Relaxed structures from a DFT study of an O vacancy holding one H in amorphous In-Ga-Zn oxide (In:Ga:Zn = 1:1:4)

They can include metastable forms and reference structures, such as a clean host or a free molecule. Learned potentials proposed many of the starting structures, and made any amorphous part.

A periodic cell (Ga12HIn12O83Zn48, charge +1), relaxed in r2SCAN:
156
Lattice="12.551 0 0 0 12.551 0 0 0 12.551" pbc="T T T"
O 6.971 9.268 0.044
Zn 12.106 3.065 0.072
O 0.65 8.704 0.161
O 10.476 6.123 0.449
In 0.184 6.552 0.454
O 8.699 11.92 0.549
In 7.031 5.912 0.611
Zn 3.763 0.055 0.722
O 10.319 2.824 0.744
Zn 3.982 5.723 0.737
Zn 1.835 10.18 0.652
O 5.603 11.967 0.664
Zn 2.161 3.44 0.819
O 0.099 11.382 0.778
O 0.577 4.502 0.85
O 5.522 2.464 0.996
Zn 9.319 1.227 1.167
O 2.757 1.709 1.443
Zn 1.101 0.437 1.523
O 10.021 9.659 1.456
O 7.991 4.363 1.601
Zn 9.973 4.554 1.613
Zn 9.953 7.703 1.619
Zn 12.004 9.7 1.695
H 3.038 4.672 1.868
O 5.367 6.243 1.887
O 8.086 7.251 1.922
O 2.656 11.425 1.866
Ga 6.954 2.966 2.112
Zn 6.952 8.867 2.062
O 11.934 7.647 2.187
Ga 9.158 11.094 2.182
O 7.767 1.334 2.437
Zn 6.49 12.331 2.391
In 4.242 2.304 2.759
O 10.029 12.549 2.886
O 7.508 10.662 2.962
O 4.918 0.404 3.312
Zn 2.43 5.011 3.404
O 0.854 0.606 3.475
O 10.207 5.106 3.51
O 5.729 8.409 3.52
O 5.834 3.385 3.555
Zn 8.463 6.219 3.614
Ga 5.436 6.57 3.7
O 12.547 10.519 3.667
In 2.017 11.2 3.804
Zn 11.682 12.381 3.841
In 11.619 6.773 4.012
O 2.907 3.188 4.181
Zn 8.875 0.874 4.286
O 9.71 7.587 4.287
O 0.962 5.824 4.378
O 3.773 6.089 4.47
O 2.628 9.3 4.538
Zn 4.475 9.349 4.479
O 6.891 5.935 4.65
Zn 1.831 1.674 4.772
Zn 9.777 3.859 4.973
Zn 7.16 10.558 4.961
Ga 4.748 0.104 5.1
O 8.441 2.515 5.144
Zn 2.111 7.548 5.226
Zn 6.537 2.806 5.258
O 2.899 12.495 5.27
O 11.649 3.25 5.361
Ga 12.196 9.893 5.389
O 5.249 10.892 5.392
Zn 3.915 4.357 5.528
O 0.014 8.086 5.498
O 10.369 10.112 5.45
O 10.895 0.444 5.553
O 8.17 12.089 5.6
Ga 9.309 8.641 5.689
In 0.439 4.611 6.02
O 5.674 1.281 6.104
O 7.543 9.005 6.071
Ga 11.806 1.729 6.418
Zn 7.121 5.347 6.475
Zn 9.853 11.652 6.521
O 1.094 1.5 6.626
O 5.514 4.113 6.613
O 2.32 4.156 6.723
O 9.014 4.618 6.736
O 0.462 10.918 6.718
Zn 7.226 0.502 7.008
Zn 1.912 12.205 7.005
O 2.177 7.33 7.225
O 9.702 7.903 7.295
Zn 4.709 10.645 7.302
O 11.996 5.794 7.439
Zn 0.198 7.682 7.438
O 5.022 8.741 7.418
Zn 9.999 6.056 7.49
Ga 6.791 8.211 7.598
Zn 9.286 3.008 7.878
O 11.157 2.324 8.04
Zn 2.313 5.628 8.04
Zn 1.972 2.658 8.113
O 7.04 6.444 8.089
O 6.108 11.83 8.095
Ga 4.831 3.73 8.31
O 3.299 11.665 8.282
O 8.355 1.293 8.38
O 10.219 11.071 8.359
O 3.832 2.223 8.487
Zn 3.65 8.035 8.519
Zn 12.252 10.81 8.504
O 11.974 8.82 8.762
Zn 4.683 0.544 8.95
In 9.809 9.028 9.008
O 3.887 5.199 9.087
O 7.506 9.115 9.13
O 1.254 4.503 9.271
O 1.102 1.574 9.529
Zn 8.128 5.514 9.535
O 10.03 6.268 9.508
Ga 6.699 10.791 9.474
Zn 9.415 12.519 9.465
In 11.882 5.228 9.635
Ga 11.852 1.915 9.704
O 8.838 3.733 9.685
O 6.083 3.862 9.674
Zn 7.403 2.32 9.819
O 2.412 8.753 9.82
Zn 5.446 5.773 10.186
O 5.011 7.623 10.313
In 2.957 10.819 10.263
O 0.636 10.931 10.264
O 5.16 10.671 10.422
O 10.937 0.549 10.52
O 5.754 1.224 10.499
O 8.041 11.505 10.516
In 0.396 8.758 10.62
O 11.477 3.438 10.732
Zn 2.502 4.917 10.689
O 12.465 6.73 10.935
Zn 6.776 8.212 10.899
Ga 2.022 1.541 11.123
O 9.913 8.92 11.069
O 7.776 6.531 11.269
O 3.05 0.068 11.404
Zn 9.581 3.075 11.386
Zn 9.829 6.959 11.368
Zn 3.387 7.921 11.398
O 2.987 3.137 11.52
In 5.168 2.975 11.558
Zn 12.215 12.104 11.606
O 8.04 2.002 11.806
In 7.032 0.216 11.921
O 5.364 5.025 12.043
O 2.593 6.282 12.1
Zn 8.834 10.163 12.08
O 3.414 9.693 12.209
O 0.591 1.423 12.339
Zn 5.269 10.211 12.342

A periodic cell (Ga12HIn12O83Zn48, charge +1), relaxed in HSE06:
156
Lattice="12.551 0 0 0 12.551 0 0 0 12.551" pbc="T T T"
O 6.947 9.253 0.043
Zn 12.1 3.072 0.068
O 0.637 8.697 0.157
O 10.47 6.136 0.438
In 0.155 6.555 0.45
O 8.677 11.905 0.547
In 7.028 5.91 0.621
Zn 1.831 10.181 0.641
Zn 3.756 0.054 0.718
O 10.319 2.838 0.743
Zn 3.986 5.722 0.743
O 5.599 11.969 0.65
Zn 2.152 3.439 0.814
O 0.576 4.518 0.834
O 0.106 11.377 0.775
O 5.517 2.461 0.984
Zn 9.284 1.239 1.119
O 2.763 1.714 1.443
Zn 1.105 0.437 1.522
O 10.01 9.662 1.465
O 7.982 4.346 1.557
Zn 9.962 4.561 1.621
Zn 9.948 7.706 1.61
Zn 11.989 9.701 1.676
H 3.043 4.661 1.872
O 5.374 6.253 1.885
O 8.088 7.244 1.93
O 2.652 11.421 1.868
Ga 6.947 2.962 2.096
Zn 6.948 8.86 2.069
O 11.927 7.639 2.185
Ga 9.15 11.103 2.177
O 7.759 1.333 2.418
Zn 6.484 12.329 2.376
In 4.243 2.307 2.749
O 10.022 12.545 2.886
O 7.507 10.665 2.963
O 4.918 0.415 3.303
Zn 2.425 5.013 3.425
O 0.851 0.605 3.468
O 5.831 3.38 3.534
O 10.204 5.118 3.513
O 5.712 8.402 3.514
Zn 8.467 6.242 3.636
Ga 5.435 6.567 3.698
O 12.549 10.525 3.683
In 2.007 11.201 3.792
Zn 11.677 12.386 3.839
In 11.62 6.78 4.004
O 2.915 3.182 4.172
Zn 8.865 0.877 4.271
O 9.728 7.573 4.338
O 0.94 5.823 4.382
O 3.779 6.08 4.468
O 2.629 9.31 4.521
Zn 4.477 9.361 4.477
O 6.887 5.938 4.651
Zn 1.833 1.668 4.763
Zn 9.788 3.862 4.983
Zn 7.173 10.562 4.969
Ga 4.747 0.103 5.082
O 8.442 2.526 5.109
Zn 6.538 2.8 5.234
Zn 2.098 7.576 5.241
O 2.901 12.481 5.251
O 11.663 3.259 5.378
Ga 12.207 9.894 5.397
O 5.256 10.898 5.386
Zn 3.916 4.354 5.53
O 0.015 8.088 5.501
O 10.385 10.1 5.484
O 10.924 0.444 5.564
O 8.182 12.094 5.604
Ga 9.325 8.637 5.725
In 0.431 4.629 6.025
O 5.68 1.274 6.078
O 7.557 9.005 6.075
Ga 11.822 1.735 6.423
Zn 7.124 5.347 6.477
Zn 9.869 11.66 6.515
O 1.104 1.494 6.622
O 5.516 4.108 6.616
O 2.303 4.157 6.71
O 9.022 4.616 6.748
O 0.473 10.9 6.734
Zn 7.223 0.503 7.004
Zn 1.92 12.193 6.989
O 2.179 7.327 7.234
O 9.689 7.908 7.338
Zn 4.719 10.655 7.301
O 12.004 5.795 7.45
Zn 0.197 7.685 7.446
O 5.035 8.753 7.425
Zn 10.007 6.058 7.511
Ga 6.798 8.217 7.6
Zn 9.297 3.008 7.901
O 11.164 2.313 8.042
Zn 2.315 5.615 8.034
Zn 1.986 2.649 8.104
O 7.054 6.453 8.084
O 6.106 11.841 8.101
Ga 4.841 3.739 8.315
O 3.301 11.665 8.284
O 8.35 1.294 8.383
O 10.221 11.077 8.367
O 3.847 2.231 8.48
Zn 3.666 8.029 8.52
Zn 12.253 10.795 8.515
O 11.97 8.812 8.787
Zn 4.68 0.547 8.96
In 9.809 9.061 9.018
O 3.891 5.202 9.079
O 7.5 9.129 9.127
O 1.255 4.512 9.274
O 1.107 1.586 9.534
Zn 8.122 5.502 9.537
O 10.04 6.213 9.526
Ga 6.693 10.796 9.472
Zn 9.415 12.526 9.477
In 11.899 5.23 9.648
Ga 11.86 1.918 9.704
O 8.82 3.719 9.7
O 6.075 3.861 9.689
Zn 7.4 2.312 9.831
O 2.422 8.766 9.813
Zn 5.424 5.768 10.215
O 5.012 7.623 10.307
In 2.957 10.823 10.257
O 0.65 10.914 10.27
O 5.155 10.683 10.414
O 10.957 0.544 10.51
O 5.753 1.239 10.517
O 8.026 11.511 10.514
In 0.428 8.745 10.618
O 11.481 3.438 10.723
Zn 2.501 4.921 10.691
O 12.49 6.728 10.933
Zn 6.781 8.205 10.886
Ga 2.022 1.545 11.126
O 9.858 8.908 11.06
O 7.753 6.514 11.274
O 3.039 0.067 11.397
Zn 9.585 3.086 11.389
Zn 9.803 6.951 11.353
Zn 3.393 7.931 11.391
O 2.986 3.137 11.518
In 5.151 2.979 11.561
Zn 12.234 12.1 11.598
O 8.085 1.944 11.812
In 7.019 0.207 11.914
O 5.367 5.012 12.058
O 2.619 6.289 12.091
Zn 8.798 10.155 12.085
O 3.405 9.704 12.196
O 0.598 1.435 12.343
Zn 5.262 10.216 12.331

A periodic cell (Ga12In12O84Zn48), relaxed in r2SCAN:
156
Lattice="12.551 0 0 0 12.551 0 0 0 12.551" pbc="T T T"
Zn 12.079 3.045 0.065
O 6.96 9.253 0.057
O 0.637 8.705 0.182
O 10.459 6.138 0.464
In 0.188 6.547 0.469
In 7.03 5.945 0.63
O 8.686 11.912 0.55
Zn 1.85 10.147 0.692
O 5.59 11.935 0.692
Zn 3.76 0.047 0.807
O 10.297 2.827 0.751
Zn 2.09 3.401 0.788
O 0.51 4.499 0.831
Zn 3.995 5.746 0.773
O 0.121 11.38 0.806
O 5.563 2.382 0.961
Zn 9.297 1.222 1.14
O 2.714 1.626 1.425
Zn 1.099 0.426 1.546
O 10.025 9.669 1.489
O 7.979 4.358 1.566
Zn 9.961 4.563 1.617
Zn 9.962 7.714 1.635
Zn 12.005 9.704 1.727
O 3.267 4.403 1.938
O 5.393 6.466 1.863
O 2.704 11.325 1.926
O 8.104 7.268 1.95
Ga 6.949 2.954 2.096
Zn 6.91 8.849 2.083
O 11.938 7.637 2.215
Ga 9.13 11.098 2.191
O 7.778 1.332 2.446
Zn 6.437 12.377 2.422
In 4.161 2.51 2.689
O 10.022 12.54 2.896
O 7.474 10.685 2.959
O 4.87 0.543 3.284
O 0.843 0.578 3.506
O 5.862 3.422 3.53
Zn 2.387 5 3.473
O 10.192 5.104 3.522
Zn 8.456 6.228 3.633
O 5.763 8.452 3.621
Ga 5.418 6.604 3.712
O 12.534 10.5 3.692
In 2.003 11.181 3.838
Zn 11.666 12.363 3.856
In 11.618 6.768 4.041
Zn 8.862 0.878 4.284
O 2.912 3.141 4.332
O 9.71 7.575 4.33
O 0.945 5.816 4.443
O 3.774 6.138 4.546
Zn 4.45 9.367 4.516
O 2.611 9.291 4.608
O 6.879 5.949 4.656
Zn 1.835 1.639 4.804
Zn 7.135 10.559 4.949
Zn 9.76 3.857 4.983
Ga 4.72 0.167 5.053
O 8.432 2.508 5.171
Zn 6.515 2.815 5.226
Zn 2.16 7.509 5.266
O 2.887 12.468 5.304
O 11.632 3.249 5.388
Ga 12.192 9.881 5.418
O 5.235 10.948 5.366
O 0.005 8.079 5.53
O 10.365 10.112 5.474
O 10.883 0.437 5.567
Zn 3.891 4.363 5.571
O 8.158 12.088 5.599
Ga 9.3 8.647 5.712
O 5.671 1.296 6.094
In 0.428 4.591 6.07
O 7.541 9.037 6.097
Ga 11.792 1.719 6.434
Zn 7.103 5.352 6.478
Zn 9.829 11.653 6.532
O 5.506 4.123 6.633
O 1.073 1.484 6.66
O 9.001 4.623 6.746
O 0.447 10.917 6.744
O 2.3 4.174 6.797
Zn 7.211 0.513 6.998
Zn 1.9 12.199 7.037
O 2.174 7.333 7.269
O 9.682 7.904 7.318
Zn 4.701 10.684 7.273
O 5.012 8.775 7.416
O 11.98 5.793 7.471
Zn 9.984 6.058 7.506
Zn 0.194 7.681 7.461
Ga 6.775 8.226 7.604
Zn 9.268 3.009 7.886
O 11.138 2.315 8.055
Zn 1.969 2.649 8.135
Zn 2.296 5.641 8.107
O 7.028 6.458 8.089
O 6.1 11.84 8.101
Ga 4.824 3.729 8.326
O 3.294 11.664 8.304
O 8.338 1.293 8.385
O 10.194 11.074 8.372
O 3.832 2.214 8.476
Zn 3.653 8.057 8.534
Zn 12.226 10.816 8.527
O 11.959 8.822 8.779
Zn 4.676 0.545 8.964
In 9.794 9.033 9.025
O 3.876 5.18 9.124
O 7.491 9.122 9.14
O 1.23 4.517 9.324
O 1.097 1.563 9.54
Zn 8.103 5.525 9.549
O 10.006 6.27 9.522
Ga 6.684 10.799 9.481
Zn 9.39 12.525 9.487
Ga 11.845 1.901 9.714
O 8.813 3.742 9.691
O 6.074 3.857 9.691
In 11.86 5.235 9.662
Zn 7.389 2.312 9.832
O 2.396 8.76 9.832
Zn 5.426 5.769 10.217
O 4.993 7.626 10.292
In 2.954 10.812 10.286
O 0.616 10.93 10.281
O 5.156 10.665 10.441
O 10.933 0.526 10.518
O 5.74 1.227 10.511
O 8.016 11.512 10.532
In 0.384 8.767 10.64
O 11.45 3.428 10.728
Zn 2.485 4.902 10.74
Zn 6.753 8.218 10.901
O 12.409 6.754 10.957
Ga 2.014 1.505 11.145
O 9.9 8.935 11.084
O 7.769 6.552 11.275
O 3.034 0.032 11.444
Zn 9.564 3.09 11.389
Zn 9.828 6.972 11.381
Zn 3.375 7.903 11.404
O 2.975 3.101 11.495
In 5.141 2.987 11.576
Zn 12.214 12.101 11.631
O 8.077 1.949 11.79
In 6.99 0.216 11.947
O 5.385 5.034 12.063
O 2.573 6.29 12.108
Zn 8.805 10.167 12.087
O 3.41 9.667 12.216
O 0.545 1.4 12.32
Zn 5.255 10.195 12.366

A periodic cell (Ga12HIn12O83Zn48, net moment 1 μB), relaxed in r2SCAN:
156
Lattice="12.551 0 0 0 12.551 0 0 0 12.551" pbc="T T T"
Zn 12.132 2.986 0.008
O 6.982 9.277 0.075
O 0.644 8.728 0.183
O 0.774 4.449 0.321
O 10.571 6.137 0.495
In 6.973 5.911 0.639
In 0.325 6.604 0.599
O 8.689 11.926 0.553
Zn 3.768 0.036 0.737
O 10.371 2.847 0.745
Zn 1.845 10.168 0.683
O 5.609 11.957 0.677
O 0.093 11.377 0.815
O 5.55 2.402 0.931
Zn 2.324 3.448 0.871
Zn 3.899 5.572 0.863
Zn 9.308 1.253 1.103
O 2.747 1.651 1.442
Zn 1.095 0.426 1.529
O 8.001 4.338 1.512
O 9.995 9.678 1.488
Zn 9.97 4.574 1.606
Zn 9.96 7.712 1.646
Zn 11.984 9.728 1.73
O 5.324 6.183 1.936
O 8.083 7.25 1.925
O 2.672 11.398 1.9
Ga 6.962 2.951 2.053
H 1.796 6.186 2.075
Zn 6.97 8.89 2.08
Ga 9.144 11.127 2.197
O 11.9 7.722 2.253
O 7.787 1.338 2.415
Zn 6.472 12.37 2.4
In 4.222 2.419 2.711
O 10.037 0.021 2.885
O 7.494 10.695 2.981
O 4.911 0.504 3.304
Zn 2.353 5.253 3.302
O 0.85 0.646 3.475
O 5.87 3.407 3.497
O 10.198 5.13 3.505
O 5.713 8.428 3.506
Zn 8.47 6.243 3.625
Ga 5.417 6.591 3.724
O 0.002 10.559 3.713
In 2.017 11.23 3.835
Zn 11.683 12.406 3.84
O 2.838 3.341 4.098
In 11.621 6.821 4.075
Zn 8.885 0.893 4.279
O 9.7 7.598 4.331
O 0.903 5.875 4.546
O 3.751 6.154 4.499
Zn 4.455 9.361 4.466
O 6.894 5.977 4.646
O 2.615 9.337 4.619
Zn 1.837 1.761 4.73
Zn 9.782 3.875 4.968
Zn 7.156 10.586 4.981
Ga 4.747 0.14 5.08
O 8.44 2.534 5.123
Zn 6.528 2.824 5.216
O 2.898 0.008 5.263
Zn 2.08 7.575 5.307
O 11.651 3.267 5.358
Ga 12.189 9.951 5.438
O 10.357 10.155 5.446
O 5.234 10.917 5.376
Zn 3.841 4.434 5.517
O 10.891 0.452 5.555
O 12.531 8.154 5.566
O 8.175 12.116 5.606
Ga 9.326 8.673 5.723
O 5.683 1.296 6.099
In 0.42 4.611 6.107
O 7.561 9.041 6.097
Ga 11.816 1.738 6.398
O 5.532 4.127 6.506
Zn 7.135 5.359 6.451
Zn 9.848 11.673 6.547
O 1.105 1.536 6.597
O 9.029 4.62 6.736
O 2.309 4.15 6.779
O 0.448 10.974 6.772
Zn 7.231 0.53 7.01
Zn 1.916 12.249 7.003
O 2.118 7.288 7.276
O 9.789 7.937 7.31
Zn 4.704 10.645 7.3
O 5.03 8.748 7.449
O 11.954 5.778 7.524
Zn 9.94 6.076 7.544
Zn 0.165 7.675 7.48
Ga 6.797 8.231 7.61
Zn 9.292 3.022 7.886
O 11.156 2.312 8.021
O 7.159 6.477 8.04
Zn 2.023 2.644 8.122
O 6.119 11.834 8.085
Ga 4.87 3.865 8.23
Zn 2.273 5.594 8.171
O 3.324 11.722 8.271
O 8.358 1.312 8.393
O 10.219 11.058 8.375
O 3.9 2.329 8.48
Zn 3.723 7.837 8.524
Zn 12.257 10.806 8.563
O 4.11 5.527 8.717
O 11.988 8.811 8.841
Zn 4.713 0.609 8.895
In 9.823 9.016 9.058
O 7.525 9.123 9.142
O 1.262 4.499 9.38
O 1.126 1.55 9.499
Ga 6.71 10.799 9.471
Zn 9.41 12.521 9.476
Zn 8.062 5.537 9.58
O 10.015 6.308 9.571
Ga 11.869 1.878 9.667
O 8.809 3.765 9.687
O 6.051 3.919 9.675
In 11.847 5.245 9.673
Zn 7.39 2.355 9.826
O 2.5 8.731 9.809
In 3.002 10.811 10.245
Zn 5.276 5.767 10.277
O 0.694 10.899 10.29
O 5.087 7.652 10.381
O 5.188 10.695 10.438
O 10.984 0.492 10.477
O 5.783 1.254 10.476
O 8.039 11.52 10.523
In 0.511 8.697 10.632
O 11.452 3.398 10.677
Zn 6.849 8.211 10.931
O 0.074 6.655 10.998
Ga 2.034 1.512 11.113
Zn 1.936 4.928 11.119
O 9.859 8.902 11.116
O 7.799 6.516 11.33
O 3.083 0.057 11.399
Zn 9.592 3.101 11.372
Zn 9.818 6.947 11.45
Zn 3.462 7.944 11.429
In 5.095 2.985 11.516
O 2.966 3.108 11.47
Zn 12.256 12.068 11.607
O 8.132 1.945 11.807
In 7.009 0.226 11.921
O 5.323 5.009 12.084
Zn 8.832 10.181 12.112
O 2.663 6.373 12.182
O 3.422 9.726 12.217
O 0.585 1.338 12.297
Zn 5.284 10.204 12.349

A periodic cell (Ga12HIn12O83Zn48, net moment 1 μB), relaxed in HSE06:
156
Lattice="12.551 0 0 0 12.551 0 0 0 12.551" pbc="T T T"
O 6.962 9.266 0.073
O 0.637 8.725 0.18
O 0.769 4.456 0.322
O 10.566 6.146 0.491
In 6.981 5.907 0.642
In 0.315 6.607 0.594
O 8.676 11.919 0.552
Zn 3.763 0.032 0.731
O 10.37 2.858 0.74
Zn 1.846 10.171 0.671
O 5.61 11.966 0.66
O 0.101 11.374 0.809
O 5.545 2.413 0.929
Zn 2.306 3.43 0.869
Zn 3.913 5.602 0.851
Zn 9.291 1.26 1.081
O 2.757 1.648 1.446
Zn 1.101 0.422 1.527
O 7.996 4.329 1.49
O 9.987 9.68 1.491
Zn 9.964 4.581 1.611
Zn 9.96 7.712 1.637
Zn 11.972 9.727 1.708
O 5.342 6.194 1.928
O 8.087 7.245 1.931
O 2.673 11.391 1.904
Ga 6.957 2.951 2.048
H 1.793 6.159 2.052
Zn 6.964 8.881 2.084
Ga 9.137 11.132 2.191
O 11.9 7.715 2.25
O 7.782 1.339 2.401
Zn 6.47 12.37 2.385
In 4.227 2.415 2.707
O 10.029 0.015 2.887
O 7.495 10.695 2.98
O 4.915 0.507 3.297
Zn 2.347 5.258 3.324
O 0.845 0.64 3.468
O 5.867 3.401 3.486
O 10.2 5.139 3.508
O 5.696 8.421 3.498
Zn 8.473 6.261 3.64
Ga 5.419 6.585 3.718
O 0.002 10.563 3.728
In 2.006 11.226 3.822
Zn 11.678 12.408 3.84
O 2.849 3.322 4.095
In 11.622 6.828 4.066
Zn 8.877 0.895 4.272
O 9.716 7.583 4.376
O 3.761 6.139 4.491
Zn 4.457 9.371 4.464
O 0.884 5.883 4.553
O 6.892 5.981 4.648
O 2.615 9.344 4.602
Zn 1.838 1.748 4.721
Zn 9.794 3.88 4.979
Zn 7.167 10.587 4.986
Ga 4.745 0.134 5.065
O 8.443 2.545 5.095
Zn 6.53 2.818 5.203
O 2.9 12.537 5.244
Zn 2.062 7.602 5.321
O 11.666 3.275 5.376
Ga 12.194 9.95 5.445
O 5.241 10.919 5.373
Zn 3.843 4.425 5.516
O 10.367 10.142 5.475
O 10.915 0.454 5.562
O 12.527 8.155 5.571
O 8.184 12.118 5.611
Ga 9.337 8.666 5.754
O 5.688 1.286 6.074
In 0.414 4.631 6.111
O 7.571 9.038 6.1
Ga 11.83 1.742 6.402
O 5.535 4.119 6.511
Zn 7.135 5.362 6.456
Zn 9.862 11.68 6.54
O 1.114 1.522 6.592
O 9.036 4.621 6.746
O 2.289 4.15 6.772
O 0.455 10.957 6.782
Zn 7.225 0.526 7.007
Zn 1.924 12.228 6.985
O 2.118 7.289 7.283
Zn 4.714 10.652 7.302
O 9.769 7.941 7.35
O 11.965 5.779 7.536
Zn 0.164 7.678 7.489
O 5.041 8.756 7.456
Zn 9.953 6.076 7.563
Ga 6.803 8.234 7.614
Zn 9.301 3.022 7.905
O 11.161 2.301 8.021
O 7.161 6.483 8.044
Zn 2.037 2.625 8.1
O 6.117 11.841 8.093
Ga 4.876 3.861 8.233
Zn 2.283 5.585 8.164
O 3.321 11.714 8.274
O 8.352 1.311 8.392
O 10.218 11.067 8.382
O 3.91 2.324 8.464
Zn 3.729 7.845 8.522
Zn 12.257 10.795 8.57
O 4.114 5.518 8.712
Zn 4.705 0.604 8.915
O 11.981 8.809 8.86
O 7.519 9.137 9.14
In 9.82 9.052 9.063
O 1.264 4.529 9.397
O 1.129 1.572 9.504
Ga 6.704 10.803 9.471
Zn 9.41 12.529 9.487
Zn 8.066 5.53 9.585
O 10.025 6.255 9.584
Ga 11.875 1.885 9.666
O 8.791 3.751 9.697
O 6.039 3.91 9.684
In 11.866 5.251 9.689
Zn 7.383 2.347 9.828
O 2.496 8.742 9.807
In 2.998 10.812 10.241
Zn 5.261 5.763 10.281
O 0.7 10.889 10.293
O 5.082 7.649 10.376
O 5.178 10.7 10.425
O 10.997 0.498 10.472
O 5.776 1.264 10.498
O 8.025 11.527 10.523
In 0.522 8.697 10.634
O 11.451 3.403 10.667
Zn 6.848 8.2 10.922
O 0.055 6.675 11.008
Ga 2.037 1.517 11.113
Zn 1.944 4.92 11.137
O 9.823 8.899 11.103
O 7.79 6.509 11.336
O 3.069 0.053 11.391
Zn 9.589 3.108 11.374
Zn 9.817 6.945 11.434
Zn 3.461 7.956 11.421
In 5.094 2.993 11.526
O 2.975 3.104 11.474
Zn 12.273 12.074 11.601
O 8.151 1.916 11.807
In 7.007 0.227 11.916
O 5.333 5.009 12.085
Zn 8.803 10.172 12.117
O 2.667 6.384 12.175
O 3.418 9.737 12.205
O 0.594 1.35 12.299
Zn 5.281 10.216 12.334
Zn 12.125 2.993 12.546

A periodic cell (Ga12HIn12O83Zn48, charge -1), relaxed in r2SCAN:
156
Lattice="12.551 0 0 0 12.551 0 0 0 12.551" pbc="T T T"
O 0.665 8.767 0.145
O 6.965 9.308 0.144
O 0.605 4.542 0.449
O 10.51 6.147 0.493
In 0.231 6.607 0.48
Zn 1.83 10.279 0.614
O 8.72 11.9 0.649
O 5.663 12.051 0.65
Zn 3.808 0.117 0.666
In 7.017 5.942 0.655
Zn 2.192 3.532 0.826
Zn 3.956 5.726 0.814
O 0.1 11.428 0.791
O 5.645 2.415 0.913
Zn 9.5 1.262 1.375
O 2.812 1.733 1.408
O 10.806 2.772 1.529
O 8.047 4.358 1.537
O 10.043 9.664 1.533
Zn 1.132 0.476 1.563
Zn 9.981 4.601 1.579
Zn 12.007 9.688 1.577
Zn 9.989 7.7 1.748
H 3.111 4.612 1.869
O 5.372 6.369 1.914
O 2.624 11.519 1.894
O 8.106 7.265 1.969
Ga 7.046 2.939 2.067
O 11.963 7.684 2.217
Zn 6.927 8.865 2.159
Ga 9.189 11.096 2.276
Zn 6.533 12.333 2.414
O 7.833 1.338 2.576
In 4.321 2.321 2.714
O 7.522 10.673 3.011
O 10.071 12.537 2.993
In 12.264 3.136 3.124
O 4.938 0.391 3.306
O 0.567 1.095 3.366
Zn 1.861 4.521 3.428
O 5.93 3.369 3.507
O 10.267 5.106 3.511
Zn 8.544 6.243 3.661
Ga 5.515 6.61 3.747
O 5.806 8.457 3.707
O 0.202 10.661 3.799
In 2.306 10.865 3.813
Zn 11.754 12.378 3.938
In 11.765 6.749 4.099
O 3.059 3.12 4.231
O 1.147 6.047 4.227
O 9.805 7.581 4.315
Zn 8.906 0.921 4.406
O 6.981 5.896 4.649
O 3.986 6.215 4.687
O 2.835 9.141 4.729
Zn 1.895 1.648 4.761
Zn 9.717 3.945 5.027
Zn 7.138 10.543 4.972
Ga 4.716 0.079 5.087
O 11.495 3.138 5.101
Zn 2.282 7.307 5.179
Zn 4.687 9.002 5.159
O 2.837 12.436 5.169
Zn 6.481 2.857 5.306
O 8.425 2.514 5.41
Ga 12.221 9.943 5.442
O 10.376 10.149 5.418
Zn 3.965 4.458 5.463
O 5.251 10.911 5.51
O 10.94 0.423 5.637
O 12.475 8.152 5.56
O 8.163 12.076 5.626
Ga 9.373 8.637 5.716
O 5.592 1.289 6.095
O 7.59 9.024 6.11
Ga 11.828 1.849 6.35
Zn 7.117 5.387 6.516
Zn 9.855 11.649 6.544
O 1.106 1.51 6.586
O 5.582 4.13 6.652
O 9.052 4.751 6.736
O 0.445 10.929 6.819
Zn 7.143 0.478 6.961
O 2.845 4.037 7.019
Zn 1.883 12.203 6.975
O 2.113 7.196 7.173
O 9.71 7.9 7.339
O 4.965 8.693 7.313
Zn 0.213 7.74 7.44
Zn 4.683 10.658 7.422
Zn 10.2 6.062 7.503
Zn 9.202 2.966 7.638
Ga 6.785 8.269 7.631
Zn 1.606 5.373 7.656
O 12.128 5.854 7.657
O 11.106 2.381 7.972
Zn 1.993 2.571 8.087
O 7.009 6.515 8.113
Ga 4.438 3.971 8.21
O 6.073 11.892 8.174
O 8.289 1.29 8.327
O 3.274 11.72 8.276
Zn 3.57 7.603 8.435
O 10.18 11.07 8.387
Zn 12.219 10.853 8.583
O 3.813 2.264 8.799
O 11.969 8.867 8.818
In 9.81 9.028 9.048
Zn 4.687 0.595 9.061
O 3.762 5.618 9.114
O 7.49 9.202 9.142
Zn 7.084 2.485 9.359
O 1.199 4.385 9.362
Zn 9.368 12.546 9.44
O 1.048 1.54 9.499
O 8.598 3.726 9.49
Zn 8.113 5.607 9.501
Ga 11.814 1.935 9.619
O 5.809 3.975 9.592
O 9.999 6.236 9.575
Ga 6.719 10.876 9.554
In 11.883 5.238 9.714
O 2.523 8.743 9.773
Zn 5.406 5.843 10.226
In 2.971 10.841 10.239
O 0.694 10.943 10.303
O 10.948 0.531 10.433
O 5.148 10.773 10.437
O 5.175 7.712 10.473
O 5.982 1.369 10.57
Zn 2.453 5.103 10.637
In 0.538 8.736 10.579
O 8.041 11.611 10.595
O 11.274 3.386 10.735
Zn 9.386 2.983 11.042
O 12.451 6.784 10.965
Zn 6.929 8.245 10.999
Ga 2.034 1.628 11.065
O 9.75 8.915 11.107
O 3.123 0.172 11.324
O 7.817 6.504 11.324
Zn 9.84 6.959 11.424
Zn 3.504 7.998 11.401
In 5.077 3.056 11.504
O 2.953 3.227 11.512
Zn 12.268 12.174 11.588
In 7.188 0.417 12.045
O 5.36 5.054 12.103
O 2.631 6.409 12.132
O 3.421 9.8 12.21
Zn 8.81 10.208 12.173
O 0.602 1.42 12.29
O 8.531 1.985 12.318
Zn 5.312 10.293 12.34
Zn 12.039 3.036 12.548
